Relaxed point defects in HgCd3O4 (Pmn21)

Each is one defect in a periodic cell, named by the atoms that it adds and removes. Nearby atoms may have rearranged, and its site needn't be the most stable one. Unless it was free, the lattice is the bulk crystal's, which may come from another functional.

O in place of one Cd atom (Cd23Hg8O33, charge +1, atomic moments summing to 0.9 μB), loosely relaxed in r2SCAN:
64
Lattice="7.3596 6.3741 -5.655 7.3596 -6.3741 -5.655 -7.3596 6.3741 -5.655" pbc="T T T"
Cd 7.292 5.3 -14.178
Hg 3.97 5.396 -14.054
O 5.567 3.993 -13.583
O 9.098 4.234 -13.593
O 3.421 7.472 -13.624
O 6.356 6.891 -13.084
Cd 3.685 0.958 -11.523
O 1.904 2.181 -11.468
Cd 1.985 4.347 -11.534
Cd 5.582 4.348 -11.38
Cd 3.759 7.47 -11.415
Hg 7.23 1.15 -11.324
Cd 10.998 1.074 -11.259
Cd 9.187 4.239 -11.323
Hg 0.025 7.374 -11.307
Cd 1.892 10.647 -11.284
Hg 0.032 1.125 -11.105
O 5.342 2.19 -10.754
O 1.885 8.506 -10.768
O 9.169 2.138 -10.733
O 7.41 5.258 -10.696
O 3.726 5.364 -10.726
O 0.019 11.637 -10.699
O 0.164 5.201 -10.643
Cd 7.412 -0.952 -8.626
Cd 5.352 2.176 -8.579
Cd -1.769 8.309 -8.572
Cd 1.766 8.461 -8.57
Cd -2.014 2.113 -8.477
Cd 8.95 2.116 -8.522
Cd 7.423 5.362 -8.535
Hg 4.025 5.589 -8.465
Hg 3.735 -1.598 -8.358
Cd 0.154 5.164 -8.441
O 9.233 -2.044 -8.175
O -3.678 7.32 -8.176
O 2.192 2.65 -8.086
O 7.095 1.084 -7.96
O 0.061 7.273 -7.97
O 5.713 -2.103 -7.86
O -1.707 4.188 -7.903
O 5.603 4.215 -7.919
O 9.15 4.187 -7.844
O 3.642 7.62 -7.837
O 2.036 3.976 -7.66
O 3.268 2.079 -7.516
Hg 0.188 1.234 -5.932
Cd 5.572 4.198 -5.691
Cd -1.832 4.289 -5.67
Cd 5.657 -2.114 -5.614
O 3.731 -1.113 -5.282
Cd 3.558 1.028 -5.229
O 5.452 2.075 -5.157
Cd 1.97 4.238 -5.192
O 0.064 5.296 -5.22
O 3.8 5.337 -5.14
O 5.452 -4.21 -5.007
O -1.931 2.239 -5.021
O -3.651 5.347 -5.002
O 1.702 2.092 -4.806
Hg 3.687 -1.298 -2.876
Cd -1.761 2.116 -2.879
Cd 1.74 2.095 -2.516
O -0.117 0.984 -2.143

Hg in place of one O atom (Cd24Hg9O31, charge +2), relaxed in r2SCAN:
64
Lattice="7.3596 6.3741 -5.655 7.3596 -6.3741 -5.655 -7.3596 6.3741 -5.655" pbc="T T T"
Cd 7.319 5.195 -14.14
Hg 3.948 5.364 -13.993
O 3.615 7.519 -13.702
O 5.585 4.022 -13.53
O 9.194 4.295 -13.514
Cd 1.889 4.194 -11.484
Cd 3.654 7.551 -11.517
Cd 3.765 0.974 -11.382
Hg 7.387 1.05 -11.284
Cd 5.62 4.116 -11.317
Cd 9.241 4.316 -11.296
Cd 1.851 10.606 -11.271
Cd 11.04 1.031 -11.179
Hg 0.052 7.426 -11.176
O 1.859 2.058 -11.01
O 3.751 5.297 -11.024
O 9.24 2.19 -10.766
O 7.356 5.245 -10.689
O -0.019 11.582 -10.702
O 5.483 2.068 -10.641
O 0.153 5.207 -10.632
O 1.934 8.509 -10.619
Hg 3.987 5.995 -9.032
Cd 1.666 1.58 -8.915
Cd 9.093 2.16 -8.563
Cd -1.761 8.325 -8.574
Cd -1.813 2.141 -8.454
Cd 7.285 5.252 -8.475
Hg 3.733 -0.989 -8.395
Cd 5.465 2.165 -8.439
Hg -3.688 5.162 -8.428
Cd 0.104 5.263 -8.432
Cd 1.893 8.566 -8.399
Cd 7.329 -0.906 -8.339
O 9.184 -2.14 -8.081
O 0.122 7.362 -7.955
O -0.088 0.936 -7.897
O 5.335 4.319 -7.95
O -3.592 7.37 -7.925
O 5.579 -2.047 -7.761
O 7.304 1.181 -7.834
O 3.537 1.26 -7.847
O -1.693 4.23 -7.834
O 9.107 4.223 -7.834
O 3.799 7.629 -7.735
Hg 2.567 3.964 -7.576
Hg 7.127 -5.431 -5.714
Cd 5.49 4.227 -5.723
Hg 0.025 1.076 -5.566
Cd 3.635 1.054 -5.614
Cd -1.848 4.257 -5.614
Cd 5.579 -2.065 -5.548
O 3.723 -1.045 -5.079
O -1.915 2.129 -5.053
O 5.48 2.125 -5.129
O 3.694 5.286 -5.074
O 5.474 -4.174 -5.001
O -3.691 5.285 -5.043
O 1.872 2.104 -4.894
O -0.066 5.293 -4.931
Cd 1.816 4.26 -4.809
Cd -1.733 2.304 -2.84
Cd 1.867 1.972 -2.627
O -0.058 1.011 -2.331

Hg in place of one O atom (Cd24Hg9O31, charge +4), relaxed in r2SCAN:
64
Lattice="7.3596 6.3741 -5.655 7.3596 -6.3741 -5.655 -7.3596 6.3741 -5.655" pbc="T T T"
Cd 7.306 5.347 -14.032
Hg 3.713 5.382 -13.942
O 5.501 4.187 -13.673
O 3.654 7.505 -13.609
O 9.079 4.236 -13.48
Cd 3.843 0.976 -11.37
Cd 5.547 4.198 -11.435
Cd 1.822 4.261 -11.399
Cd 3.698 7.517 -11.392
Hg 7.378 1.03 -11.267
Cd 11.015 0.974 -11.332
Cd 9.156 4.214 -11.264
Cd 1.852 10.653 -11.28
Hg 0.053 7.612 -11.203
O 1.91 2.092 -11.13
O 3.685 5.317 -10.946
O 9.259 2.1 -10.752
O 0 5.28 -10.792
O 7.312 5.279 -10.779
O 5.498 2.176 -10.694
O 1.956 8.552 -10.634
O 0.088 11.735 -10.587
Cd 1.699 1.579 -9.074
Hg 4.135 5.715 -8.844
Cd -0.329 5.513 -8.661
Cd 9.172 2.121 -8.552
Cd 7.395 5.269 -8.573
Cd -1.805 8.474 -8.6
Cd 5.585 2.197 -8.527
Hg 3.668 -1.476 -8.405
Cd -1.788 2.09 -8.403
Cd 1.86 8.491 -8.43
Cd 7.225 -0.88 -8.195
O 9.115 -2.133 -8.036
O 0.054 1.083 -7.861
O -1.772 4.2 -7.868
O -3.508 7.341 -7.913
O 0.033 7.455 -7.921
O 3.788 7.606 -7.871
O 5.581 -2.177 -7.75
O 7.345 1.202 -7.838
O 3.478 1.719 -7.822
O 9.115 4.177 -7.825
O 5.554 4.308 -7.809
Hg 3.204 3.58 -6.933
Hg 7.154 -5.343 -5.845
Cd -1.904 4.263 -5.666
Cd 3.701 0.887 -5.627
Hg 0.191 1.123 -5.55
Cd 5.516 -2.255 -5.545
Cd 5.68 4.338 -5.527
O 3.48 5.124 -5.53
O -1.82 2.132 -5.15
O 5.416 2.184 -5.169
O 3.681 -1.168 -5.132
O -3.703 5.329 -4.969
O 5.424 -4.346 -4.949
O 2.033 2.142 -4.871
O -0.234 5.355 -4.806
Cd 1.558 4.253 -4.691
Cd -1.699 2.196 -2.957
Hg 3.589 -1.185 -2.806
Cd 1.971 1.99 -2.576
O 0.037 1.014 -2.406

Cd in place of one O atom (Cd25Hg8O31, charge +2), loosely relaxed in r2SCAN:
64
Lattice="7.3596 6.3741 -5.655 7.3596 -6.3741 -5.655 -7.3596 6.3741 -5.655" pbc="T T T"
Hg 3.855 5.375 -14.18
Cd 7.385 5.256 -14.075
O 5.56 4.136 -13.563
O 9.167 4.167 -13.46
O 3.634 7.462 -13.527
Cd 1.661 4.142 -12.114
Hg 7.311 1.274 -11.263
Cd 5.432 4.258 -11.319
Cd 3.6 7.341 -11.282
Cd 1.872 10.604 -11.264
Hg 0.105 1.083 -11.205
Cd 3.519 1.103 -11.231
Cd 11.009 1.177 -11.159
Cd 9.241 4.274 -11.242
Hg -0.044 7.212 -11.208
O 3.445 5.163 -11.041
O 5.37 2.157 -10.694
O 7.314 5.204 -10.692
O 1.815 8.483 -10.746
O 9.198 2.176 -10.579
O 1.86 2.439 -10.596
O 0.053 11.678 -10.65
O 0.31 5.099 -10.546
Cd 2.263 4.445 -9.361
Cd 7.257 -0.9 -8.862
O 9.116 -2.158 -8.612
Cd -1.891 2.089 -8.55
Cd 5.466 2.074 -8.482
Cd 7.486 5.307 -8.476
Cd 1.742 8.481 -8.547
Hg 3.689 -1.153 -8.376
Hg -3.635 5.375 -8.404
Cd -1.905 8.386 -8.445
Cd 9.12 2.122 -8.346
Cd 1.695 2.01 -8.211
Cd -0.001 5.248 -8.038
Hg 4.363 5.725 -7.951
O -0.135 0.986 -7.879
O 7.293 1.033 -7.894
O 3.613 1.095 -7.924
O -1.837 4.152 -7.871
O -0.032 7.391 -7.927
O 5.701 -1.995 -7.785
O 5.679 4.155 -7.798
O 9.226 4.228 -7.824
O -3.824 7.538 -7.824
O 3.647 7.645 -7.807
Cd 3.703 0.995 -5.706
Hg -0.244 1.01 -5.551
Cd -1.979 4.203 -5.645
Cd 5.665 -2.034 -5.53
Cd 5.646 4.144 -5.496
O -0.027 5.271 -5.476
O 1.808 2.083 -5.389
Cd 1.925 4.267 -5.409
O 3.793 5.352 -5.298
O 5.531 -4.185 -5.113
O 3.748 -1.086 -5.078
O 5.49 2.046 -5.02
O -3.709 5.371 -5.043
O -2.033 2.141 -4.912
Cd 1.757 1.96 -3.133
Cd -1.784 2.293 -2.697
O -0.032 1.049 -2.266

Cd in place of one O atom (Cd25Hg8O31, charge +4), relaxed in r2SCAN:
64
Lattice="7.3596 6.3741 -5.655 7.3596 -6.3741 -5.655 -7.3596 6.3741 -5.655" pbc="T T T"
Cd 7.316 5.305 -14.05
Hg 4.008 5.628 -13.825
O 5.477 4.172 -13.608
O 3.534 7.626 -13.552
O 9.144 4.308 -13.48
Cd 3.69 1.028 -11.602
Hg 7.272 0.872 -11.426
Cd 10.971 1.017 -11.368
Cd 1.901 4.295 -11.399
Cd 5.526 4.238 -11.323
Cd 9.109 4.185 -11.276
Cd 3.596 7.537 -11.284
Cd 1.896 10.675 -11.265
O 1.879 2.145 -10.964
O -0.034 5.296 -11.021
O 5.42 2.133 -10.882
O 9.142 2.047 -10.829
O 3.695 5.378 -10.819
O 7.315 5.331 -10.742
O 1.82 8.579 -10.621
O 0.145 11.812 -10.607
O 7.243 -1.029 -10.343
Cd 1.746 1.504 -8.929
Cd -0.358 5.6 -8.921
Cd 5.483 1.948 -8.729
Cd 9.024 2.115 -8.639
Hg 4.14 5.652 -8.583
Cd -1.985 8.491 -8.615
Hg 3.666 -1.138 -8.502
Cd 7.314 5.274 -8.534
Cd -1.834 2.166 -8.365
Cd 1.766 8.575 -8.415
Hg -3.742 4.967 -8.32
O -3.733 7.291 -8.157
O 9.254 -2.116 -8.02
Cd 7.287 -1.004 -8.049
O -0.097 7.515 -8.023
O -0.038 1.054 -7.885
O 7.264 1.134 -7.876
O 5.46 4.069 -7.884
O -1.661 4.295 -7.852
O 3.675 7.623 -7.945
O 5.475 -2.162 -7.812
O 3.559 1.32 -7.755
O 9.017 4.158 -7.814
Cd 3.431 3.265 -6.768
Hg 7.195 -5.186 -5.82
O 3.649 5.165 -5.676
Cd 5.458 -2.295 -5.627
Hg 0.149 1.169 -5.583
Hg 7.263 1.405 -5.646
Cd -1.773 4.313 -5.622
Cd 5.765 4.429 -5.576
Cd 3.609 0.744 -5.417
O -1.873 2.165 -5.216
O 5.235 2.277 -5.201
O 2.025 2.346 -5.143
O -3.636 5.39 -5.098
O 3.641 -1.3 -4.993
O 5.378 -4.359 -4.915
Cd 1.861 4.562 -4.616
Cd -1.818 2.228 -3.012
Cd 1.814 2.072 -2.801
O -0.069 1.038 -2.423

Cd in place of one O atom (Cd25Hg8O31, charge +3, atomic moments summing to 0.7 μB), loosely relaxed in r2SCAN:
64
Lattice="7.3596 6.3741 -5.655 7.3596 -6.3741 -5.655 -7.3596 6.3741 -5.655" pbc="T T T"
Hg 3.83 5.384 -14.181
Cd 7.36 5.23 -14.07
O 5.53 4.153 -13.547
O 9.184 4.218 -13.451
O 3.639 7.461 -13.514
Cd 1.646 4.137 -12.102
Hg 7.332 1.299 -11.266
Cd 5.425 4.266 -11.309
Cd 3.621 7.34 -11.273
Cd 1.886 10.608 -11.259
Hg 0.065 1.058 -11.217
Cd 3.531 1.104 -11.225
Cd 11.013 1.172 -11.161
Cd 9.243 4.288 -11.234
Hg -0.009 7.243 -11.204
O 3.43 5.16 -11.032
O 5.382 2.158 -10.701
O 7.311 5.214 -10.688
O 1.84 8.486 -10.738
O 9.214 2.187 -10.574
O 0.063 11.667 -10.641
O 1.862 2.438 -10.541
O 0.314 5.101 -10.454
Cd 2.252 4.406 -9.367
Cd 7.257 -0.901 -8.905
O 9.096 -2.175 -8.592
Cd -1.906 2.096 -8.562
Cd 5.523 2.065 -8.496
Cd 7.47 5.303 -8.477
Cd 1.766 8.536 -8.545
Hg 3.747 -1.205 -8.38
Hg -3.704 5.387 -8.414
Cd -1.941 8.418 -8.439
Cd 1.73 1.777 -8.278
Cd 9.131 2.112 -8.345
Cd -0.164 5.379 -8.112
Hg 4.361 5.724 -7.958
O -0.167 0.976 -7.89
O 7.32 0.998 -7.872
O 3.683 1.071 -7.934
O -1.882 4.155 -7.882
O -0.026 7.483 -7.931
O 5.751 -2.002 -7.759
O 5.651 4.148 -7.8
O 9.198 4.214 -7.813
O -3.843 7.548 -7.806
O 3.643 7.63 -7.812
Cd 3.722 1.003 -5.716
Cd -1.97 4.201 -5.66
Hg -0.247 1.013 -5.563
Cd 5.669 -2.023 -5.514
Cd 5.648 4.139 -5.495
O -0.014 5.281 -5.529
O 1.816 2.085 -5.424
Cd 1.923 4.265 -5.394
O 3.791 5.347 -5.309
O 5.535 -4.175 -5.125
O 3.756 -1.073 -5.07
O 5.503 2.04 -5.007
O -3.694 5.373 -5.033
O -2.018 2.151 -4.898
Cd 1.749 1.946 -3.166
Cd -1.776 2.288 -2.688
O -0.023 1.045 -2.25
